Relaxed structures: amorphous SiO2/HfO2 with an oxide layer of 75% Ca and 25% Ta

Each slab has the added oxide between SiO2 below and HfO2 above. Learned potentials melted, quenched and relaxed it. DFT then relaxed only its middle, for up to 12 steps.

A slab (Ca6Hf24O107Si24Ta2), relaxed in r2SCAN:
163
Lattice="10.5 0 0 0 10.5 0 0 0 29" pbc="T T F"
O 3.771 7.743 5.367
O 9.585 5.311 5.47
O 9.933 0.17 5.645
O 9.465 2.635 5.593
O 1.26 6.575 5.644
O 5.697 9.625 5.647
O 1.648 9.165 5.745
O 7.476 1.032 6.008
O 9.752 8.157 6.023
O 6.062 6.858 6.138
Si 2.315 7.725 6.063
Si 10.224 6.617 6.208
Si 5.131 8.196 6.154
O 4.958 1.707 6.344
Si 9.016 1.282 6.361
Si 9.757 3.975 6.399
Si 0.182 9.459 6.361
Si 6.038 0.501 6.47
O 5.662 4.224 6.712
O 0.708 3.971 7.116
Si 4.71 3.021 7.282
O 3.136 3.356 7.31
Si 5.891 5.716 7.312
O 8.655 4.036 7.587
O 2.402 7.455 7.673
O 4.741 8.423 7.725
O 9.818 6.382 7.78
O 0.458 9.829 7.937
O 6.136 0.165 8.03
O 9.345 1.273 7.982
Si 1.774 3.389 8.181
O 4.539 5.926 8.204
O 7.151 5.95 8.301
Si 8.667 5.42 8.421
Si 3.788 7.325 8.48
O 1.317 1.88 8.612
Si 0.189 0.711 8.77
O 5.104 2.772 8.826
O 1.799 4.416 9.443
Si 6.454 10.186 9.521
O 6.866 8.622 9.77
O 9.107 5.143 9.939
O 7.698 0.583 9.973
O 3.337 7.598 9.981
Ca 1.15 6.791 10.052
O 10.31 0.309 10.255
Si 5.327 3.368 10.366
O 6.546 4.448 10.398
O 5.257 10.459 10.615
O 3.97 4.108 10.828
Si 2.372 4.22 11.025
Si 8.876 0.333 11.074
Si 7.871 5.123 11.058
O 7.807 6.698 11.315
Si 7.434 8.254 11.292
O 5.684 2.29 11.527
O 8.741 9.237 11.523
O 1.705 2.897 11.593
O 1.915 5.569 11.742
O 8.9 1.78 11.79
Ca 4.063 8.764 11.885
Si 5.657 0.748 12.073
O 8.301 4.338 12.36
O 6.275 8.406 12.376
O 7.091 0.303 12.717
O 1.091 0.658 12.822
Si 1.136 2.212 13.004
Si 8.675 2.866 12.987
O 4.65 0.211 13.171
O 10.245 3.008 13.468
O 3.05 8.054 13.681
O 0.284 7.646 13.944
Ca 1.853 5.935 14.124
O 2.045 2.904 14.183
Ta 6.806 9.406 14.223
O 7.786 2.637 14.267
Ca 1.522 9.775 14.506
O 8.257 8.337 14.67
O 5.44 8.31 14.867
Si 3.86 8.04 15.096
Ca 5.631 2.311 15.445
Ta 9.902 7.486 15.532
O 6.872 0.138 15.586
O 3.601 6.558 15.642
Ca 9.638 2.414 15.739
Si 2.52 2.744 15.746
O 0.112 5.684 15.676
O 0.188 0.519 15.755
O 3.562 3.986 15.795
O 3.386 1.371 15.906
O 3.26 9.216 16.012
O 0.62 8.461 16.499
O 1.34 3.027 16.885
O 5.87 4.028 16.932
Hf 3.969 5.314 17.265
O 8.976 3.923 17.435
O 8.935 6.521 17.376
O 8.757 9.15 17.416
Hf 3.821 -0.001 17.476
O 5.534 1.355 17.497
O 8.856 1.248 17.565
O 5.498 9.293 17.591
Hf 10.497 10.349 17.585
Hf 0.162 5.112 17.734
O 2.032 5.967 17.711
O 5.581 6.523 17.652
O 1.917 0.535 17.946
Hf 7.175 10.4 17.855
Hf 7.285 5.147 17.986
O 3.746 3.618 18.58
O 3.439 8.866 18.864
Hf 1.909 2.271 18.972
Hf 5.431 2.56 19.074
Hf 8.968 2.558 19.081
Hf 1.947 7.551 19.076
Hf 8.915 7.844 19.053
Hf 5.359 7.892 19.072
O 0.298 8.809 19.084
O 0.322 3.623 19.163
O 7.18 3.716 19.41
O 0.084 6.306 19.439
O 7.201 8.942 19.361
O 0.092 1.144 19.476
O 7.189 1.147 19.511
O 3.809 1.185 19.471
O 3.749 6.42 19.526
O 7.297 6.419 19.524
O 1.942 2.271 21.146
O 5.448 2.27 21.14
O 8.947 2.271 21.143
O 1.947 7.521 21.156
O 5.449 7.522 21.156
O 8.951 7.525 21.157
O 1.949 4.996 21.344
O 5.448 4.996 21.339
O 8.948 4.998 21.345
O 1.947 10.244 21.343
O 5.447 10.242 21.343
O 8.947 10.243 21.35
Hf 0.196 0.861 21.632
Hf 3.697 0.86 21.626
Hf 7.197 0.858 21.628
Hf 0.199 6.114 21.638
Hf 3.699 6.113 21.637
Hf 7.198 6.113 21.636
Hf 1.947 3.524 22.73
Hf 5.447 3.523 22.724
Hf 8.946 3.522 22.728
Hf 1.947 8.778 22.739
Hf 5.447 8.777 22.739
Hf 8.947 8.775 22.743
O 0.194 2.231 23.103
O 3.698 2.231 23.095
O 7.196 2.229 23.097
O 0.2 7.483 23.113
O 3.697 7.483 23.11
O 7.199 7.481 23.112
O 0.197 4.671 23.158
O 3.699 4.671 23.158
O 7.195 4.67 23.157
O 0.198 9.926 23.164
O 3.697 9.927 23.16
O 7.194 9.924 23.164

A slab (Ca6Hf24O107Si24Ta2), relaxed in r2SCAN:
163
Lattice="10.5 0 0 0 10.5 0 0 0 29" pbc="T T F"
O 0.125 0.099 5.243
O 0.422 7.996 5.301
O 2.744 9.601 5.45
O 8.546 9.056 5.547
O 8.246 1.367 5.668
Si 1.164 9.407 5.709
O 8.871 6.288 5.81
Si 9.131 0.048 5.95
O 7.656 3.997 5.852
Si 9.46 7.758 6.031
O 4.395 0.877 6.4
O 6.388 6.367 6.387
O 4.925 8.612 6.465
Si 7.702 5.45 6.586
Si 3.871 9.848 6.635
Si 7.792 2.586 6.657
O 3.899 6.18 7.107
Si 5.206 7.167 7.148
O 3.931 3.467 7.211
O 6.352 2.299 7.311
O 1.158 9.436 7.321
Si 4.771 2.083 7.443
O 9.299 10.493 7.579
O 9.624 7.905 7.666
O 8.867 2.793 7.868
Si 3.706 4.853 8.043
Si 10.282 9.322 8.127
O 7.91 5.144 8.192
O 3.472 9.816 8.223
O 2.251 5.004 8.742
O 5.641 7.363 8.713
O 4.45 1.598 8.956
Si 8.786 3.986 8.979
O 10.281 4.502 8.982
O 4.709 5.045 9.346
Si 3.528 0.375 9.449
O 2.065 1.062 9.647
O 10.385 9.399 9.729
Si 1.097 4.738 9.799
Si 4.988 6.556 9.96
O 1.003 6.277 10.342
O 8.317 3.709 10.474
O 3.555 7.154 10.539
O 1.383 3.383 10.743
O 4.041 10.341 10.889
Si 1.623 1.77 11.039
O 6.076 6.581 11.114
Si 2.078 7.089 11.206
Si 0.156 9.589 11.309
O 0.53 0.675 11.603
O 1.428 8.538 11.631
Si 8.738 4.154 11.985
O 2.869 1.81 12.114
O 10.146 4.96 12.074
O 9.417 9.178 12.256
Si 3.869 0.457 12.432
O 2.143 6.09 12.537
O 7.603 5.088 12.59
Si 6.551 6.313 12.645
O 8.847 2.791 12.818
O 5.236 1.256 12.908
Ca 3.545 4.07 13.008
Si 0.702 5.435 13.246
O 7.39 7.606 13.176
O 7.306 10.236 13.448
O 5.301 5.802 13.485
Si 8.296 8.946 13.463
O 3.279 9.934 13.467
O 1.286 4.106 13.967
Si 6.292 0.815 14.116
O 0.177 6.66 14.088
Ca 1.991 8.179 14.294
Si 8.687 2.721 14.439
O 7.192 2.104 14.662
O 8.986 8.789 14.898
O 4.223 4.007 15.012
O 9.889 1.837 15.07
O 9.124 4.154 15.117
O 3.915 7.276 15.186
O 5.406 0.365 15.355
Ta 4.835 5.699 15.628
Ca 9.075 6.571 15.673
Ta 0.519 3.518 15.87
Ca 10.145 10.368 16.06
O 1.897 2.304 16.232
O 6.679 5.784 16.194
Ca 4.103 9.245 16.245
O 1.709 9.284 16.217
Ca 4.194 2.153 16.259
O 1.024 5.244 16.415
O 4.009 5.534 17.282
O 10.427 3.199 17.671
O 5.364 3.27 17.825
O 8.316 0.341 18.032
O 3.127 0.474 18.001
O 8.382 7.382 17.993
O 0.614 7.46 18.012
O 5.834 7.638 18.01
O 5.791 0.342 18.091
O 0.485 0.384 18.067
Hf 2.023 5.881 18.1
O 3.15 7.726 18.053
O 7.936 3.922 18.209
Hf 7.011 5.785 18.273
Hf 1.701 9.182 18.319
Hf 1.677 2.049 18.437
O 2.566 3.854 18.391
Hf 6.89 2.092 18.52
Hf 7.008 9.204 18.553
O 0.314 5.448 19.409
Hf 4.287 3.893 19.504
Hf 9.558 3.852 19.539
Hf 9.652 0.384 19.635
O 5.567 5.575 19.628
Hf 9.758 7.298 19.56
Hf 4.44 7.436 19.592
Hf 4.388 0.401 19.656
O 0.259 9.127 19.837
O 0.283 2.16 19.926
O 3.038 2.06 20.048
O 5.574 2.146 20.011
O 8.264 2.092 20.047
O 8.318 5.711 20.014
O 3.066 5.795 19.985
O 3.023 9.23 20.044
O 5.585 9.173 19.985
O 8.282 9.128 20.072
O 4.178 0.401 21.711
O 9.43 0.403 21.723
O 4.178 3.908 21.716
O 9.429 3.905 21.724
O 4.177 7.401 21.713
O 9.43 7.4 21.723
O 1.651 0.401 21.909
O 6.902 0.403 21.913
O 1.648 3.905 21.904
O 6.903 3.903 21.913
O 1.648 7.399 21.91
O 6.902 7.403 21.916
Hf 2.767 2.154 22.191
Hf 8.02 2.152 22.204
Hf 2.768 5.653 22.196
Hf 8.02 5.655 22.207
Hf 2.766 9.151 22.193
Hf 8.018 9.153 22.205
Hf 0.185 0.401 23.304
Hf 5.428 0.401 23.298
Hf 0.186 3.902 23.305
Hf 5.432 3.903 23.301
Hf 0.183 7.4 23.308
Hf 5.427 7.402 23.302
O 1.333 2.155 23.721
O 4.135 2.154 23.665
O 6.576 2.152 23.725
O 9.39 2.153 23.678
O 1.332 5.648 23.727
O 4.134 5.661 23.674
O 6.576 5.651 23.729
O 9.387 5.658 23.684
O 1.333 9.149 23.726
O 4.135 9.154 23.666
O 6.577 9.153 23.729
O 9.391 9.154 23.677

A slab (Ca6Hf24O107Si24Ta2), relaxed in r2SCAN:
163
Lattice="10.5 0 0 0 10.5 0 0 0 29" pbc="T T F"
O 7.008 1.477 5.351
O 7.602 4.289 5.384
O 7.91 9.407 5.436
O 3.692 1.853 5.551
O 8.846 6.849 5.609
O 3.615 4.779 5.652
O 2.352 7.379 5.727
O 5.194 10.15 5.755
O 0.074 8.82 5.959
Si 6.789 10.482 5.995
Si 7.038 2.917 6.121
O 2.514 9.981 6.053
Si 9.007 8.393 6.162
Si 3.836 0.393 6.305
Si 3.943 3.288 6.306
Si 7.943 5.652 6.256
Si 1.629 8.667 6.447
Si 2.973 6.073 6.474
O 6.534 6.389 6.569
O 5.534 3.272 6.661
O 1.665 5.462 7.225
O 8.116 2.613 7.287
O 2.869 3.189 7.535
O 4.109 6.675 7.48
O 8.678 5.124 7.62
O 6.96 10.434 7.616
O 0.127 3.354 7.839
O 8.649 8.45 7.76
O 3.984 0.674 7.911
Si 5.672 6.67 7.9
Si 1.584 4.051 8.003
Si 9.042 3.619 8.135
O 1.655 8.47 8.074
Si 7.398 9.168 8.536
O 6.181 8.06 8.595
O 5.913 5.393 8.868
Si 3.401 0.699 9.432
O 1.752 4.36 9.608
O 8.835 3.394 9.713
Si 1.634 8.737 9.672
O 2.103 10.279 9.731
O 7.849 9.803 9.921
O 2.854 2.103 9.961
O 4.666 0.261 10.325
O 0.191 8.484 10.373
Si 5.729 5.221 10.457
O 2.673 7.897 10.572
Si 1.989 3.211 10.732
O 4.4 6.066 10.783
O 5.296 3.722 10.852
O 0.505 2.735 11.231
Si 9.386 2.911 11.157
O 6.999 5.663 11.329
O 5.175 8.426 11.36
Si 8.06 10.462 11.363
O 8.786 1.41 11.459
Si 3.913 7.414 11.47
O 9.263 6.675 11.712
Si 5.103 10.004 11.672
Si 10.029 8.09 11.823
O 2.885 3.613 12.027
O 6.608 0.069 12.068
O 8.89 4.024 12.227
O 8.985 9.388 12.163
Si 4.512 3.607 12.283
Si 8.255 5.561 12.366
O 5.173 2.345 12.961
O 3.57 7.149 13.035
O 4.234 10.241 12.982
O 0.443 8.166 13.104
O 4.857 4.837 13.285
O 7.926 5.79 13.919
Ca 10.256 10.221 14.026
Si 4.221 6.075 14.127
Hf 5.37 0.882 14.216
O 6.695 9.844 14.827
O 2.861 5.565 14.865
Ca 1.41 7.429 14.957
O 1.671 9.693 14.977
O 9.124 1.422 15.195
O 5.248 6.678 15.172
O 3.983 1.396 15.429
Ca 7.642 3.967 15.43
Ca 7.293 7.576 15.382
O 6.634 1.923 15.551
O 1.378 2.394 15.593
O 0.293 5.534 15.862
O 9.109 9.291 15.857
Ta 7.838 0.361 16.01
Hf 2.241 0.634 16.033
Hf 1.82 4.264 15.996
O 5.996 4.457 17.151
Ca 4.957 2.258 17.384
O 3.397 4.33 17.437
O 6.248 0.094 17.462
O 0.866 0.281 17.516
O 8.723 4.166 17.513
O 0.856 7.575 17.522
O 8.79 7.352 17.635
O 3.476 0.148 17.654
Ca 10.135 2.217 17.696
O 3.657 7.424 17.721
O 6.115 7.451 17.652
O 8.725 0.428 17.789
O 0.898 4.031 17.77
Hf 10.203 5.758 17.898
Hf 10.078 9.154 17.91
Ta 4.945 5.79 17.982
Hf 4.926 9.146 18.142
O 6.41 2.293 19.055
Hf 7.6 3.924 19.188
Hf 7.551 7.435 19.244
Hf 2.203 7.512 19.198
Hf 2.202 0.487 19.283
Hf 7.396 0.568 19.296
Hf 2.312 3.86 19.263
O 1.157 2.159 19.407
O 6.33 5.668 19.38
O 1.168 5.798 19.401
O 1.091 9.212 19.452
O 3.644 2.237 19.593
O 3.784 5.628 19.608
O 8.917 9.106 19.614
O 6.353 9.194 19.567
O 8.818 2.251 19.704
O 8.91 5.708 19.663
O 3.667 9.174 19.721
O 7.779 0.442 21.337
O 2.53 0.459 21.338
O 7.78 3.943 21.332
O 2.53 3.953 21.331
O 7.78 7.446 21.336
O 2.53 7.462 21.335
O 5.059 0.451 21.531
O 10.309 0.453 21.534
O 5.059 3.95 21.527
O 10.309 3.95 21.533
O 5.059 7.454 21.529
O 10.307 7.455 21.535
Hf 3.944 2.201 21.817
Hf 9.195 2.2 21.819
Hf 3.947 5.702 21.813
Hf 9.197 5.699 21.818
Hf 3.942 9.203 21.82
Hf 9.193 9.202 21.822
Hf 6.528 0.446 22.922
Hf 1.28 0.455 22.925
Hf 6.532 3.945 22.917
Hf 1.284 3.953 22.92
Hf 6.53 7.446 22.92
Hf 1.282 7.456 22.922
O 0.134 2.205 23.349
O 2.577 2.208 23.293
O 5.383 2.199 23.344
O 7.824 2.194 23.29
O 0.139 5.705 23.344
O 2.58 5.705 23.286
O 5.386 5.699 23.341
O 7.829 5.69 23.291
O 2.575 9.207 23.295
O 5.382 9.198 23.348
O 7.824 9.191 23.296
O 0.132 9.207 23.351

A slab (Ca6Hf24O107Si24Ta2), relaxed in r2SCAN:
163
Lattice="10.5 0 0 0 10.5 0 0 0 29" pbc="T T F"
O 0.666 5.363 5.276
O 9.705 2.914 5.358
O 2.442 7.147 5.645
O 4.953 0.424 5.716
O 10.183 0.298 5.785
O 7.594 1.298 5.796
O 0.193 8.203 5.882
O 2.316 9.972 5.882
Si 9.18 1.547 6.134
Si 10.303 4.247 6.091
O 4.221 5.457 6.124
Si 0.956 6.766 6.099
O 5.508 2.968 6.251
O 4.506 8.368 6.344
Si 0.749 9.684 6.348
Si 6.073 1.426 6.398
O 6.653 5.391 6.389
Si 3.874 9.891 6.419
O 9.153 5.271 6.55
Si 3.725 6.947 6.581
Si 5.353 4.503 6.768
O 0.578 3.699 7.412
Si 7.882 5.614 7.394
O 9.308 1.839 7.733
O 0.909 6.389 7.698
O 6.154 0.969 7.964
O 7.91 7.113 8.045
O 0.769 9.697 7.981
O 3.804 10.355 7.983
O 3.369 6.848 8.178
O 5.13 4.514 8.389
Si 10.492 2.656 8.508
O 7.689 4.542 8.616
Si 4.909 0.551 8.933
O 1.204 1.643 8.886
Si 2.011 6.292 8.884
O 4.198 2.122 9.118
Si 0.825 0.108 9.377
Si 4.108 3.727 9.427
O 2.728 4.676 9.367
Si 7.757 7.356 9.663
Ca 8.123 1.225 9.919
O 9.867 3.178 9.884
O 7.016 8.73 10.02
O 9.899 0.068 10.068
Si 6.759 4.63 10.078
O 9.284 7.322 10.126
O 1.372 6.819 10.225
O 5.443 0.121 10.331
O 6.796 6.213 10.306
O 1.983 10.325 10.507
O 5.276 4.013 10.624
O 7.782 3.794 11.081
Si 10.48 6.827 11.093
Si 6.473 9.686 11.238
Si 9.411 3.835 11.311
O 10.066 5.275 11.508
O 7.669 0.089 11.731
O 2.794 2.209 11.669
Si 2.255 0.742 11.86
O 0.069 7.678 12.382
O 5.567 9.142 12.391
O 9.799 2.915 12.557
O 0.833 0.771 12.774
Ca 9.519 9.61 12.766
Ca 3.714 3.886 12.861
O 3.205 10.341 12.866
O 7.332 6.993 13.137
O 3.664 7.665 13.162
Si 4.234 9.124 13.284
Si 10.47 1.89 13.66
O 5.129 5.329 13.67
Ca 9.367 6.486 14.037
O 2.288 5.215 14.101
Si 6.393 6.204 14.141
O 9.345 1.017 14.388
O 0.98 2.568 14.714
O 9.683 8.567 14.713
O 3.795 2.71 14.823
O 4.593 9.571 14.817
Hf 3.468 6.639 14.898
O 7.502 5.408 15.121
Ca 2.679 0.655 15.19
O 6.643 1.873 15.327
O 2.121 7.97 15.35
O 5.629 6.951 15.493
Hf 1.478 4.324 15.712
O 10.348 5.346 15.781
Hf 8.265 0.64 16.146
Ta 5.138 2.583 16.081
Hf 0.407 8.627 16.192
Si 5.183 9.781 16.358
O 6.781 9.792 16.485
O 4.543 0.769 16.647
O 3.093 5.346 16.595
O 5.617 4.351 16.732
Ta 6.844 5.908 16.905
O 1.562 10.218 16.858
O 9.466 9.88 17.116
O 8.323 6.975 17.38
O 4.446 8.799 17.379
O 8.289 1.973 17.516
O 0.566 7.207 17.581
O 0.919 4.021 17.705
O 4.029 2.899 17.765
O 7.921 4.581 17.917
Hf 9.797 5.415 17.902
Hf 4.077 4.925 18.349
O 5.542 6.44 18.319
Ca 8.193 8.86 18.779
Hf 1.216 10.383 18.811
O 10.478 1.329 18.995
Hf 7.742 2.857 19.185
O 3.049 6.489 19.223
Hf 4.532 8.078 19.225
O 6.322 1.354 19.265
O 2.575 1.28 19.395
Hf 1.054 2.884 19.38
Hf 4.526 2.044 19.515
Hf 1.173 7.317 19.506
O 5.907 3.84 19.664
O 10.138 6.161 19.676
O 2.683 9.042 19.733
O 10.359 9.064 19.66
O 9.672 3.693 19.754
O 2.941 3.868 19.815
O 6.144 9.013 19.808
O 1.039 7.895 21.445
O 8.033 7.896 21.449
O 1.03 2.644 21.463
O 4.533 2.642 21.458
O 8.032 2.646 21.458
O 4.533 7.893 21.456
O 1.039 5.17 21.647
O 4.536 5.17 21.648
O 8.036 5.173 21.646
O 1.037 10.425 21.642
O 8.035 10.423 21.649
O 4.538 10.421 21.655
Hf 2.787 4.054 21.942
Hf 6.286 4.056 21.937
Hf 9.785 4.058 21.943
Hf 2.785 9.307 21.934
Hf 6.287 9.308 21.939
Hf 9.786 9.31 21.928
Hf 1.035 1.389 23.043
Hf 4.537 1.393 23.044
Hf 8.036 1.394 23.042
Hf 1.039 6.647 23.031
Hf 4.537 6.641 23.039
Hf 8.037 6.645 23.034
O 2.785 2.686 23.418
O 6.284 2.687 23.413
O 9.779 2.69 23.42
O 2.78 7.939 23.409
O 6.289 7.936 23.411
O 9.787 7.941 23.399
O 2.782 0.244 23.462
O 6.289 0.244 23.47
O 9.788 0.246 23.459
O 2.788 5.496 23.463
O 6.287 5.494 23.462
O 9.788 5.501 23.461

A slab (Ca6Hf24O107Si24Ta2), relaxed in r2SCAN:
163
Lattice="10.5 0 0 0 10.5 0 0 0 29" pbc="T T F"
O 9.567 7.525 5.172
O 6.724 8.22 5.15
O 1.742 6.793 5.627
O 4.538 7.1 5.671
Si 8.147 7.855 5.94
Si 0.199 6.823 6.15
Si 5.357 8.448 6.089
O 7.968 3.675 6.32
O 10.166 5.298 6.399
Si 3.17 6.574 6.4
O 4.016 9.436 6.431
O 6.979 1.038 6.612
O 5.403 3.307 6.6
O 3.407 5.007 6.651
O 8.493 9.266 6.722
O 7.877 6.436 6.784
Si 6.842 2.643 6.948
Si 8.683 5.002 7.006
O 6.141 8.973 7.446
Si 7.304 10.127 7.433
Si 4.506 4.257 7.567
O 0.11 7.643 7.552
O 3.148 7.397 7.804
Si 3.329 9.028 7.879
O 1.824 9.548 8.129
O 5.345 5.358 8.48
O 6.963 2.756 8.558
O 3.683 3.305 8.578
O 8.854 4.557 8.579
Si 0.592 8.653 8.716
O 7.638 0.006 8.96
O 9.391 1.949 9.205
O 4.172 9.455 9.195
O 10.077 9.801 9.199
Si 8.366 3.183 9.278
Si 9.042 0.394 9.749
Si 5.412 5.695 10.05
O 0.882 7.701 9.958
Si 3.56 3.41 10.251
O 4.587 7.04 10.35
O 6.938 5.933 10.476
Si 4.513 8.639 10.542
O 4.779 4.38 10.765
O 8.257 3.633 10.854
O 2.212 4.133 10.909
O 9.557 5.922 10.863
O 3.617 1.983 11.026
O 5.93 9.145 11.215
O 9.11 0.528 11.328
Si 8.165 5.253 11.26
Si 0.085 7.141 11.266
O 3.313 8.947 11.582
O 1.32 6.42 12.014
O 9.89 8.215 12.151
Si 1.924 4.994 12.275
Ca 9.817 2.383 12.374
O 1.464 1.468 12.568
Si 3.045 1.687 12.56
O 7.883 5.235 12.818
Si 6.226 9.382 12.774
Ca 0.283 9.95 12.94
O 3.234 5.308 13.149
O 6.477 0.473 13.204
Si 3.454 9.266 13.171
O 3.762 0.373 13.265
O 0.86 4.185 13.269
O 3.771 2.785 13.549
O 4.97 8.681 13.598
O 7.603 8.944 13.582
O 2.154 8.858 13.946
O 9.18 0.773 14.066
O 5.859 5.431 14.127
Si 7.786 0.01 14.154
Si 7.454 4.639 14.296
O 9.113 3.828 14.363
Ta 4.306 4.457 14.476
O 6.75 3.217 14.75
Si 0.037 4.574 14.658
O 10.469 6.197 14.857
Ca 5.205 1.45 15.167
O 7.861 5.745 15.477
O 7.21 0.274 15.653
O 3.66 5.744 15.736
Ca 5.656 7.245 15.661
Ca 2.051 7.498 15.723
Ca 8.639 2.21 15.97
O 0.579 3.903 16.024
Ta 9.128 7.179 16.011
O 4.253 3.342 16.081
O 10.35 8.621 16.184
O 7.609 8.274 16.285
O 4.046 8.664 16.299
O 5.28 0.417 17.614
O 9.24 0.588 17.637
Hf 3.73 4.599 17.601
O 9.582 6.249 17.579
Hf 7.295 9.945 17.602
O 5.594 5.725 17.697
O 1.962 5.771 17.72
O 1.962 0.355 17.8
O 7.121 2.108 17.767
O 1.906 8.399 17.822
O 8.952 3.709 17.893
Hf 3.737 9.544 17.967
Hf 0.449 4.33 18.054
Hf 0.216 9.579 18.132
O 2.309 3.281 18.266
Hf 6.987 4.151 18.357
O 5.982 8.561 18.399
O 8.735 8.741 18.564
O 5.051 3.414 18.709
Hf 1.899 1.619 19.332
Hf 5.646 1.609 19.285
Hf 8.875 1.885 19.274
Hf 5.414 6.948 19.349
Hf 2.04 7.027 19.328
O 0.196 2.824 19.424
Hf 9.197 7.039 19.433
O 3.745 8.184 19.52
O 7.306 0.366 19.704
O 3.752 5.65 19.697
O 7.334 5.902 19.678
O 0.351 8.165 19.689
O 0.255 0.357 19.808
O 3.78 0.666 19.77
O 0.279 5.601 19.776
O 7.317 3.1 20
O 2.033 1.555 21.459
O 5.544 1.557 21.456
O 9.038 1.562 21.456
O 2.041 6.805 21.451
O 5.536 6.807 21.454
O 9.037 6.81 21.451
O 2.039 4.276 21.647
O 5.537 4.278 21.644
O 2.036 9.528 21.648
O 9.037 9.533 21.647
O 9.038 4.283 21.651
O 5.537 9.529 21.653
Hf 0.287 0.148 21.94
Hf 3.787 0.142 21.939
Hf 7.287 0.148 21.941
Hf 0.289 5.394 21.934
Hf 3.788 5.394 21.934
Hf 7.287 5.396 21.934
Hf 2.037 2.809 23.042
Hf 5.538 2.81 23.038
Hf 9.037 2.81 23.043
Hf 2.036 8.055 23.037
Hf 5.536 8.057 23.04
Hf 9.036 8.06 23.036
O 0.285 1.514 23.417
O 3.789 1.513 23.409
O 7.291 1.515 23.416
O 0.289 6.764 23.405
O 3.787 6.761 23.409
O 7.286 6.764 23.408
O 0.288 3.957 23.465
O 3.788 3.955 23.464
O 7.285 3.958 23.463
O 0.285 9.205 23.464
O 3.784 9.204 23.467
O 7.287 9.206 23.466

A slab (Ca6Hf24O107Si24Ta2), relaxed in r2SCAN:
163
Lattice="10.5 0 0 0 10.5 0 0 0 29" pbc="T T F"
O 8.241 4.316 5.231
O 0.232 5.026 5.35
O 5.349 4.508 5.363
O 10.277 2.437 5.752
O 2.716 5.594 5.764
O 0.695 7.567 5.82
Si 9.689 3.949 5.936
Si 6.854 4.629 6.045
O 0.072 10.287 5.999
O 8.18 1.117 6.192
Si 1.188 6.043 6.168
O 2.595 9.152 6.179
Si 3.985 4.705 6.289
O 5.634 1.477 6.412
O 3.477 3.138 6.527
Si 0.996 9.025 6.487
Si 9.772 1.103 6.55
O 6.851 6.189 6.555
O 5.046 8.304 6.992
Si 7.044 1.832 7.107
Si 4.295 1.884 7.224
O 6.988 3.467 7.197
Si 3.743 9.258 7.328
O 3.729 0.395 7.542
O 4.532 5.652 7.539
Si 5.669 6.847 7.494
O 9.613 4.097 7.563
O 0.929 5.877 7.778
O 0.747 9.041 8.098
O 9.845 1.242 8.202
O 7.288 1.22 8.603
O 4.702 2.615 8.609
Si 10.188 5.199 8.602
O 3.22 8.6 8.721
O 8.946 6.193 8.886
O 6.398 7.083 8.919
Si 8.698 0.835 9.268
Si 1.74 8.956 9.425
O 2.584 3.777 9.461
O 8.625 9.702 9.48
Si 7.633 6.491 9.792
Si 4.021 3.171 9.907
O 0.194 4.565 10.029
O 1.912 10.393 10.219
O 7.324 5.044 10.441
O 8.836 1.566 10.632
Si 1.496 3.845 10.64
O 1.166 7.972 10.631
O 4.832 4.311 10.68
O 3.733 1.842 10.802
O 7.801 7.658 10.923
Si 8.076 9.26 10.929
O 1.204 2.275 11.125
Si 2.37 1.09 11.191
O 6.566 2.596 11.383
Si 6.306 4.192 11.358
O 6.808 10.203 11.395
O 2.225 4.489 11.925
O 9.248 9.538 12.004
Si 6.74 1.188 12.157
Si 0.986 7.518 12.228
Ca 9.81 1.855 12.407
O 10.349 6.398 12.604
O 2.614 0.634 12.741
O 2.462 6.955 12.673
O 6.334 4.851 12.806
O 5.301 0.939 12.965
Si 2.553 5.431 13.222
O 0.695 8.709 13.327
O 7.779 1.196 13.369
Si 9.736 9.496 13.542
O 9.45 3.581 13.742
Si 3.913 0.89 13.76
O 10.262 0.427 14.066
O 3.917 5.202 14.101
Ta 9.928 5.238 14.242
O 1.396 5.083 14.276
Hf 6.19 5.793 14.509
Ca 6.555 9.927 14.466
O 3.591 2.253 14.589
O 8.676 8.898 14.564
O 8.185 6.007 14.697
O 3.972 10.135 14.763
O 5.941 7.662 15.072
Ca 1.624 10.238 15.123
Ca 9.101 1.872 15.509
Hf 3.687 3.832 15.753
O 5.601 4.571 15.981
O 10.162 4.851 16.097
O 7.136 0.733 16.225
O 0.867 1.427 16.343
Ca 4.108 8.306 16.295
Ca 8.116 7.705 16.364
O 1.793 8.44 16.463
O 2.158 4.488 16.756
O 4.394 2.833 17.563
Hf 6.106 1.257 17.75
O 7.374 6.096 17.666
O 4.509 6.394 17.744
O 4.849 10.097 17.696
O 9.782 3.01 17.841
Ta 0.561 4.765 17.808
O 9.942 6.652 17.762
O 7.014 3.104 17.926
O 10.317 9.967 18.047
Hf 5.973 4.859 18.111
Hf 0.844 8.121 18.122
Hf 0.708 1.455 18.236
O 1.687 6.156 18.709
O 7.818 8.397 18.743
O 1.598 3.313 18.89
O 2.474 0.927 19.07
O 7.55 0.962 19.134
O 2.503 8.507 19.169
Hf 8.554 6.497 19.334
Hf 3.458 2.799 19.387
Hf 8.474 3.046 19.398
Hf 3.536 6.659 19.406
Hf 3.896 9.954 19.416
Hf 8.844 9.904 19.451
O 9.918 4.786 19.672
O 4.487 4.68 19.76
O 7.336 4.791 19.779
O 4.873 1.304 19.869
O 9.945 1.325 19.927
O 4.846 8.194 19.96
O 10.062 8.167 19.96
O 3.58 2.988 21.541
O 8.83 2.981 21.541
O 3.579 6.483 21.541
O 8.829 6.485 21.541
O 3.578 9.982 21.54
O 8.829 9.984 21.542
O 0.86 2.982 21.737
O 6.108 2.983 21.739
O 0.858 6.479 21.738
O 6.108 6.484 21.736
O 0.856 9.981 21.737
O 6.109 9.984 21.738
Hf 4.997 1.232 22.022
Hf 10.245 1.233 22.023
Hf 4.994 4.734 22.024
Hf 10.245 4.73 22.024
Hf 4.994 8.234 22.023
Hf 10.244 8.23 22.023
Hf 2.332 2.982 23.127
Hf 7.582 2.982 23.128
Hf 2.332 6.48 23.127
Hf 7.58 6.483 23.126
Hf 2.331 9.981 23.124
Hf 7.582 9.983 23.128
O 3.628 1.234 23.492
O 8.879 1.236 23.499
O 3.628 4.736 23.499
O 8.876 4.734 23.496
O 1.187 8.231 23.547
O 3.629 8.232 23.498
O 8.88 8.233 23.499
O 1.187 1.232 23.55
O 6.436 1.232 23.553
O 1.185 4.731 23.554
O 6.435 4.734 23.551
O 6.437 8.235 23.55
